Relaxed structures from a DFT study of tBuNH2 adsorbed on hydroxylated anatase TiO2(001), with 4.7 terminal OH per nm²

They can include metastable forms and reference structures, such as a clean host or a free molecule. Learned potentials proposed many of the starting structures, and made any amorphous part.

A slab (C4H23NO78Ti36), relaxed in r2SCAN+rVV10 with the first 63 atoms held:
142
Lattice="11.3252 0 0 0 11.3252 0 0 0 33" pbc="T T F"
H 8.209 0.358 5
H 1.219 0.565 5.51
H 5.074 3.08 5.616
O 7.602 0.597 5.709
H 11.316 2.146 5.725
O 0.296 0.587 5.818
O 3.492 0.589 5.821
H 3.692 1.567 5.768
H 7.426 2.144 5.76
O 11.254 3.138 5.788
O 4.137 3.077 5.883
O 7.269 3.125 5.881
O 0.017 5.879 6.621
O 3.733 5.895 6.627
O 7.56 5.909 6.598
O 11.28 9.149 6.622
O 3.805 9.166 6.598
O 7.571 9.197 6.658
Ti 11.31 4.165 7.205
Ti 3.755 10.856 7.22
Ti 7.536 10.867 7.233
Ti 3.772 4.221 7.28
Ti 7.527 4.213 7.252
Ti 11.322 10.812 7.269
Ti -0.001 7.499 7.414
Ti 3.772 7.538 7.405
Ti 7.549 7.511 7.417
O 9.453 11.131 7.65
O 5.666 11.151 7.643
O 1.909 3.917 7.657
O 9.411 4.004 7.693
O 5.644 4.198 7.778
O 5.663 7.532 7.775
O 9.434 7.519 7.785
O 1.884 7.566 7.78
O 1.871 10.9 7.752
O 3.765 3.738 9.233
O 7.541 3.722 9.218
O 11.323 3.737 9.187
O 7.551 11.246 9.197
O 11.315 11.25 9.237
O 3.781 11.277 9.204
O 3.774 7.502 9.328
O 7.546 7.479 9.333
O 11.324 7.494 9.337
Ti 1.874 3.714 9.639
Ti 9.431 3.734 9.633
Ti 5.655 11.305 9.639
Ti 9.438 11.298 9.65
Ti 5.659 3.75 9.663
Ti 1.887 7.501 9.727
Ti 5.658 7.518 9.728
Ti 9.437 7.51 9.728
Ti 1.89 11.271 9.658
O 1.877 1.839 10.058
O 5.665 1.846 10.059
O 9.434 1.844 10.06
O 1.883 5.615 10.093
O 5.657 5.631 10.125
O 9.435 5.617 10.103
O 1.894 9.389 10.119
O 5.66 9.404 10.093
O 9.427 9.398 10.096
O 5.639 11.285 11.609
O 9.461 11.296 11.643
O 1.904 3.722 11.661
O 5.66 3.721 11.696
O 9.376 3.723 11.659
O 1.882 7.51 11.668
O 5.658 7.521 11.698
O 9.453 7.502 11.698
O 1.873 11.297 11.664
Ti 1.859 9.414 12.048
Ti 5.678 9.41 12.03
Ti 5.638 1.828 12.078
Ti 1.876 1.867 12.095
Ti 9.41 1.866 12.079
Ti 1.882 5.615 12.085
Ti 5.664 5.593 12.12
Ti 9.418 5.591 12.116
Ti 9.498 9.411 12.054
O 3.78 9.413 12.435
O 7.57 9.412 12.425
O 3.75 1.82 12.537
O 7.529 1.775 12.485
O 11.303 1.864 12.505
O 11.318 5.543 12.506
O 3.778 5.628 12.526
O 0.02 9.382 12.472
O 7.527 5.649 12.564
O 5.654 1.482 13.995
O 1.889 6.023 13.974
O 1.893 9.376 14.002
O 9.466 9.412 13.999
O 5.681 9.469 13.991
O 1.864 1.801 14.104
O 9.38 1.829 14.071
O 9.434 5.691 14.071
O 5.624 5.78 14.122
Ti 3.809 9.429 14.331
Ti 7.595 9.398 14.325
Ti 3.768 1.435 14.517
Ti 7.535 1.401 14.458
Ti 11.301 1.543 14.465
Ti 11.32 5.966 14.47
Ti 3.761 6.099 14.476
Ti 0.053 9.37 14.492
Ti 7.55 6.032 14.56
O 11.206 11.201 14.9
O 11.169 7.64 15.031
O 3.79 7.785 15.131
O 7.567 7.753 15.101
O 3.684 11.065 15.145
O 7.618 11.067 15.106
O 4.032 2.482 15.93
O 7.231 2.493 15.924
O 0.347 4.968 15.917
O 3.375 4.972 15.885
H 3.831 3.461 15.986
O 7.574 5.061 16.03
O 11.167 2.473 16.091
H 0.157 3.995 16.062
H 7.524 4.07 16.068
H 2.415 4.935 16.075
H 6.301 2.474 16.21
H 1.712 8.758 16.526
N 0.991 9.475 16.531
H 1.469 10.373 16.518
H 10.341 2.392 16.58
H 9.625 8.933 16.786
H 9.931 10.664 17.056
H 11.281 7.2 17.535
C 10.041 9.666 17.483
C 0.177 9.344 17.792
C 0.306 7.908 18.286
H 9.45 9.617 18.399
H 0.65 0.029 18.459
H 1.345 7.672 18.53
C 0.729 10.326 18.822
H 1.779 10.115 19.037
H 11.035 7.772 19.189
H 0.169 10.252 19.755

A slab (C4H23NO78Ti36), relaxed in r2SCAN+rVV10 with the first 63 atoms held:
142
Lattice="11.3252 0 0 0 11.3252 0 0 0 33" pbc="T T F"
H 8.209 0.358 5
H 1.219 0.565 5.51
H 5.074 3.08 5.616
O 7.602 0.597 5.709
H 11.316 2.146 5.725
O 0.296 0.587 5.818
O 3.492 0.589 5.821
H 3.692 1.567 5.768
H 7.426 2.144 5.76
O 11.254 3.138 5.788
O 4.137 3.077 5.883
O 7.269 3.125 5.881
O 0.017 5.879 6.621
O 3.733 5.895 6.627
O 7.56 5.909 6.598
O 11.28 9.149 6.622
O 3.805 9.166 6.598
O 7.571 9.197 6.658
Ti 11.31 4.165 7.205
Ti 3.755 10.856 7.22
Ti 7.536 10.867 7.233
Ti 3.772 4.221 7.28
Ti 7.527 4.213 7.252
Ti 11.322 10.812 7.269
Ti -0.001 7.499 7.414
Ti 3.772 7.538 7.405
Ti 7.549 7.511 7.417
O 9.453 11.131 7.65
O 5.666 11.151 7.643
O 1.909 3.917 7.657
O 9.411 4.004 7.693
O 5.644 4.198 7.778
O 5.663 7.532 7.775
O 9.434 7.519 7.785
O 1.884 7.566 7.78
O 1.871 10.9 7.752
O 3.765 3.738 9.233
O 7.541 3.722 9.218
O 11.323 3.737 9.187
O 7.551 11.246 9.197
O 11.315 11.25 9.237
O 3.781 11.277 9.204
O 3.774 7.502 9.328
O 7.546 7.479 9.333
O 11.324 7.494 9.337
Ti 1.874 3.714 9.639
Ti 9.431 3.734 9.633
Ti 5.655 11.305 9.639
Ti 9.438 11.298 9.65
Ti 5.659 3.75 9.663
Ti 1.887 7.501 9.727
Ti 5.658 7.518 9.728
Ti 9.437 7.51 9.728
Ti 1.89 11.271 9.658
O 1.877 1.839 10.058
O 5.665 1.846 10.059
O 9.434 1.844 10.06
O 1.883 5.615 10.093
O 5.657 5.631 10.125
O 9.435 5.617 10.103
O 1.894 9.389 10.119
O 5.66 9.404 10.093
O 9.427 9.398 10.096
O 5.64 11.283 11.598
O 9.442 11.3 11.64
O 1.874 3.726 11.675
O 5.674 3.726 11.692
O 9.416 3.729 11.681
O 1.873 7.511 11.675
O 5.656 7.517 11.698
O 9.441 7.51 11.687
O 1.885 11.294 11.652
Ti 1.873 9.412 12.044
Ti 5.653 9.409 12.03
Ti 9.446 9.417 12.032
Ti 5.645 1.826 12.067
Ti 1.871 1.851 12.114
Ti 9.45 1.864 12.107
Ti 1.872 5.605 12.095
Ti 5.661 5.588 12.116
Ti 9.439 5.6 12.121
O 3.768 9.423 12.437
O 7.546 9.427 12.418
O 11.322 9.434 12.44
O 7.544 1.815 12.505
O 3.772 1.865 12.525
O 3.777 5.631 12.528
O 11.317 5.611 12.544
O 11.312 1.858 12.552
O 7.538 5.647 12.57
O 5.663 1.347 13.947
O 1.892 5.983 14.006
O 1.882 9.374 13.998
O 5.662 9.422 13.98
O 9.43 9.369 13.974
O 1.912 1.59 14.062
O 9.384 1.659 14.101
O 5.636 5.739 14.122
O 9.443 5.838 14.081
Ti 7.548 9.376 14.331
Ti 7.526 1.337 14.437
Ti 3.768 9.396 14.353
Ti 11.319 9.407 14.381
Ti 3.787 1.366 14.491
Ti 7.553 6.045 14.535
Ti 0.01 6.084 14.525
Ti 3.771 6.066 14.482
Ti 0.006 1.415 14.569
O 3.814 7.737 15.123
O 7.527 7.737 15.128
O 7.596 11.013 15.136
O 11.301 7.762 15.18
O 3.75 11.014 15.171
O 11.292 11.009 15.2
O 0.023 2.49 15.893
O 4.137 2.462 15.864
O 7.08 2.453 15.882
H 3.876 3.428 15.936
H 0.214 3.982 15.877
H 7.308 4.056 15.924
O 3.428 4.927 15.908
O 0.214 5 15.926
H 6.112 2.425 16.045
O 7.589 5.005 15.999
H 2.488 4.925 16.157
H 10.137 2.887 16.807
H 9.163 4.235 17.104
H 8.482 2.756 17.158
N 9.338 3.27 17.404
H 0.447 3.486 18.52
H 10.615 1.247 18.567
H 10.862 4.973 18.807
C 9.659 3.167 18.865
H 8.892 1.14 18.976
C 10.958 3.926 19.099
C 9.819 1.684 19.173
H 7.565 3.258 19.427
H 8.368 4.835 19.368
C 8.499 3.785 19.635
H 10.072 1.551 20.225
H 11.22 3.883 20.157
H 8.693 3.726 20.706

A slab (C4H23NO78Ti36), relaxed in r2SCAN+rVV10 with the first 63 atoms held:
142
Lattice="11.3252 0 0 0 11.3252 0 0 0 33" pbc="T T F"
H 8.209 0.358 5
H 1.219 0.565 5.51
H 5.074 3.08 5.616
O 7.602 0.597 5.709
H 11.316 2.146 5.725
O 0.296 0.587 5.818
O 3.492 0.589 5.821
H 3.692 1.567 5.768
H 7.426 2.144 5.76
O 11.254 3.138 5.788
O 4.137 3.077 5.883
O 7.269 3.125 5.881
O 0.017 5.879 6.621
O 3.733 5.895 6.627
O 7.56 5.909 6.598
O 11.28 9.149 6.622
O 3.805 9.166 6.598
O 7.571 9.197 6.658
Ti 11.31 4.165 7.205
Ti 3.755 10.856 7.22
Ti 7.536 10.867 7.233
Ti 3.772 4.221 7.28
Ti 7.527 4.213 7.252
Ti 11.322 10.812 7.269
Ti -0.001 7.499 7.414
Ti 3.772 7.538 7.405
Ti 7.549 7.511 7.417
O 9.453 11.131 7.65
O 5.666 11.151 7.643
O 1.909 3.917 7.657
O 9.411 4.004 7.693
O 5.644 4.198 7.778
O 5.663 7.532 7.775
O 9.434 7.519 7.785
O 1.884 7.566 7.78
O 1.871 10.9 7.752
O 3.765 3.738 9.233
O 7.541 3.722 9.218
O 11.323 3.737 9.187
O 7.551 11.246 9.197
O 11.315 11.25 9.237
O 3.781 11.277 9.204
O 3.774 7.502 9.328
O 7.546 7.479 9.333
O 11.324 7.494 9.337
Ti 1.874 3.714 9.639
Ti 9.431 3.734 9.633
Ti 5.655 11.305 9.639
Ti 9.438 11.298 9.65
Ti 5.659 3.75 9.663
Ti 1.887 7.501 9.727
Ti 5.658 7.518 9.728
Ti 9.437 7.51 9.728
Ti 1.89 11.271 9.658
O 1.877 1.839 10.058
O 5.665 1.846 10.059
O 9.434 1.844 10.06
O 1.883 5.615 10.093
O 5.657 5.631 10.125
O 9.435 5.617 10.103
O 1.894 9.389 10.119
O 5.66 9.404 10.093
O 9.427 9.398 10.096
O 5.667 11.301 11.63
O 9.425 11.279 11.598
O 1.893 3.727 11.672
O 5.644 3.73 11.693
O 9.429 3.724 11.683
O 1.869 7.514 11.667
O 5.668 7.519 11.697
O 9.427 7.506 11.694
O 1.883 11.294 11.656
Ti 1.876 9.416 12.04
Ti 5.671 9.418 12.034
Ti 9.424 9.402 12.035
Ti 5.681 1.847 12.117
Ti 9.421 1.83 12.067
Ti 1.882 1.864 12.097
Ti 1.87 5.617 12.091
Ti 5.66 5.596 12.123
Ti 9.428 5.58 12.127
O 3.771 9.421 12.426
O 7.548 9.435 12.441
O 11.316 9.419 12.438
O 0.001 1.843 12.506
O 7.552 1.875 12.515
O 3.77 5.639 12.529
O 11.315 5.599 12.543
O 3.767 1.821 12.553
O 7.535 5.627 12.585
O 9.456 1.302 13.932
O 1.885 6.051 13.982
O 1.887 9.371 13.989
O 5.655 9.418 13.978
O 9.431 9.412 13.991
O 5.672 1.583 14.068
O 1.857 1.688 14.086
O 5.616 5.777 14.124
O 9.447 5.803 14.096
Ti 3.772 9.415 14.337
Ti 7.545 9.389 14.381
Ti 11.316 9.391 14.36
Ti 7.594 1.342 14.511
Ti 3.775 1.417 14.499
Ti 11.307 1.365 14.455
Ti 0.005 6.075 14.518
Ti 3.757 6.102 14.477
Ti 7.544 6.033 14.563
O 3.81 7.77 15.128
O 3.755 11.062 15.135
O 7.522 7.732 15.154
O 11.293 7.762 15.162
O 0.055 11.031 15.153
O 7.514 10.971 15.239
O 7.893 2.443 15.796
O 10.865 2.543 15.803
H 3.562 3.477 15.904
H 0.054 4.038 15.947
H 7.788 3.996 15.878
O 0.324 5 15.914
O 3.337 4.986 15.909
O 3.793 2.495 15.951
H 9.899 2.567 15.969
O 7.564 4.97 15.989
H 2.379 5.027 16.108
H 6.76 2.69 16.921
H 5.082 2.778 16.963
N 5.941 2.93 17.546
H 6.637 0.351 17.621
H 4.872 0.481 17.679
H 6.019 3.922 17.768
C 5.79 0.619 18.255
C 5.911 2.051 18.762
H 8.072 2.011 18.888
H 3.781 2.337 19.015
H 5.767 11.259 19.103
C 7.216 2.265 19.516
C 4.7 2.452 19.593
H 7.319 3.303 19.842
H 4.775 3.49 19.927
H 7.239 1.629 20.4
H 4.631 1.817 20.476

A slab (C4H23NO78Ti36), relaxed in r2SCAN+rVV10 with the first 63 atoms held:
142
Lattice="11.3252 0 0 0 11.3252 0 0 0 33" pbc="T T F"
H 8.209 0.358 5
H 1.219 0.565 5.51
H 5.074 3.08 5.616
O 7.602 0.597 5.709
H 11.316 2.146 5.725
O 0.296 0.587 5.818
O 3.492 0.589 5.821
H 3.692 1.567 5.768
H 7.426 2.144 5.76
O 11.254 3.138 5.788
O 4.137 3.077 5.883
O 7.269 3.125 5.881
O 0.017 5.879 6.621
O 3.733 5.895 6.627
O 7.56 5.909 6.598
O 11.28 9.149 6.622
O 3.805 9.166 6.598
O 7.571 9.197 6.658
Ti 11.31 4.165 7.205
Ti 3.755 10.856 7.22
Ti 7.536 10.867 7.233
Ti 3.772 4.221 7.28
Ti 7.527 4.213 7.252
Ti 11.322 10.812 7.269
Ti -0.001 7.499 7.414
Ti 3.772 7.538 7.405
Ti 7.549 7.511 7.417
O 9.453 11.131 7.65
O 5.666 11.151 7.643
O 1.909 3.917 7.657
O 9.411 4.004 7.693
O 5.644 4.198 7.778
O 5.663 7.532 7.775
O 9.434 7.519 7.785
O 1.884 7.566 7.78
O 1.871 10.9 7.752
O 3.765 3.738 9.233
O 7.541 3.722 9.218
O 11.323 3.737 9.187
O 7.551 11.246 9.197
O 11.315 11.25 9.237
O 3.781 11.277 9.204
O 3.774 7.502 9.328
O 7.546 7.479 9.333
O 11.324 7.494 9.337
Ti 1.874 3.714 9.639
Ti 9.431 3.734 9.633
Ti 5.655 11.305 9.639
Ti 9.438 11.298 9.65
Ti 5.659 3.75 9.663
Ti 1.887 7.501 9.727
Ti 5.658 7.518 9.728
Ti 9.437 7.51 9.728
Ti 1.89 11.271 9.658
O 1.877 1.839 10.058
O 5.665 1.846 10.059
O 9.434 1.844 10.06
O 1.883 5.615 10.093
O 5.657 5.631 10.125
O 9.435 5.617 10.103
O 1.894 9.389 10.119
O 5.66 9.404 10.093
O 9.427 9.398 10.096
O 5.666 11.301 11.63
O 9.425 11.279 11.598
O 1.893 3.727 11.672
O 5.644 3.73 11.693
O 9.43 3.724 11.683
O 1.869 7.514 11.668
O 5.669 7.519 11.697
O 9.427 7.505 11.694
O 1.885 11.294 11.657
Ti 1.877 9.416 12.04
Ti 5.671 9.418 12.034
Ti 9.424 9.402 12.035
Ti 5.681 1.847 12.116
Ti 9.421 1.83 12.068
Ti 1.883 1.865 12.097
Ti 1.87 5.617 12.091
Ti 5.66 5.596 12.123
Ti 9.428 5.581 12.127
O 3.771 9.419 12.425
O 7.548 9.435 12.44
O 11.316 9.419 12.437
O 0.002 1.842 12.507
O 7.552 1.875 12.514
O 3.77 5.64 12.529
O 11.315 5.6 12.543
O 3.767 1.822 12.554
O 7.535 5.626 12.586
O 9.456 1.306 13.933
O 1.885 6.049 13.983
O 1.887 9.37 13.989
O 5.656 9.418 13.978
O 9.431 9.41 13.991
O 5.673 1.579 14.066
O 1.857 1.69 14.088
O 5.616 5.776 14.124
O 9.447 5.802 14.097
Ti 3.773 9.413 14.336
Ti 7.545 9.387 14.38
Ti 11.316 9.39 14.359
Ti 7.594 1.34 14.51
Ti 3.776 1.415 14.499
Ti 11.308 1.365 14.455
Ti 0.005 6.074 14.518
Ti 3.757 6.101 14.477
Ti 7.543 6.031 14.564
O 3.81 7.769 15.13
O 3.754 11.06 15.134
O 7.522 7.73 15.155
O 11.293 7.761 15.162
O 0.056 11.031 15.151
O 7.516 10.969 15.237
O 7.889 2.438 15.799
O 10.866 2.541 15.806
H 3.574 3.474 15.905
H 0.048 4.037 15.947
H 7.782 3.994 15.881
O 0.32 4.998 15.914
O 3.339 4.983 15.909
O 3.801 2.491 15.952
H 9.9 2.564 15.971
O 7.56 4.968 15.99
H 2.381 5.021 16.108
H 6.766 2.665 16.931
H 5.088 2.75 16.978
H 6.682 0.32 17.593
H 4.915 0.428 17.637
N 5.947 2.892 17.563
H 6.021 3.878 17.807
C 5.825 0.565 18.225
C 5.922 1.988 18.761
H 8.082 1.982 18.897
H 3.787 2.232 19.008
H 5.802 11.188 19.058
C 7.219 2.207 19.526
C 4.701 2.354 19.592
H 7.304 3.239 19.876
H 4.756 3.386 19.944
H 7.25 1.551 20.396
H 4.639 1.702 20.464
